Relaxed crystal structures

RhAs2 (P21/c), relaxed in HSE06:
{"group": "P2_1/c", "cell": {"a": 6.055, "b": 6.076, "c": 6.14, "beta": 114.55}, "sites": [["Rh", "4e", 0.228, 0.0007, 0.2112], ["As", "4e", 0.1616, 0.1294, 0.8173], ["As", "4e", 0.3429, 0.6277, 0.1307]]}

Ba (Im-3m), relaxed in HSE06:
{"group": "Im-3m", "cell": {"a": 5.118}, "sites": [["Ba", "2a", 0, 0, 0]]}
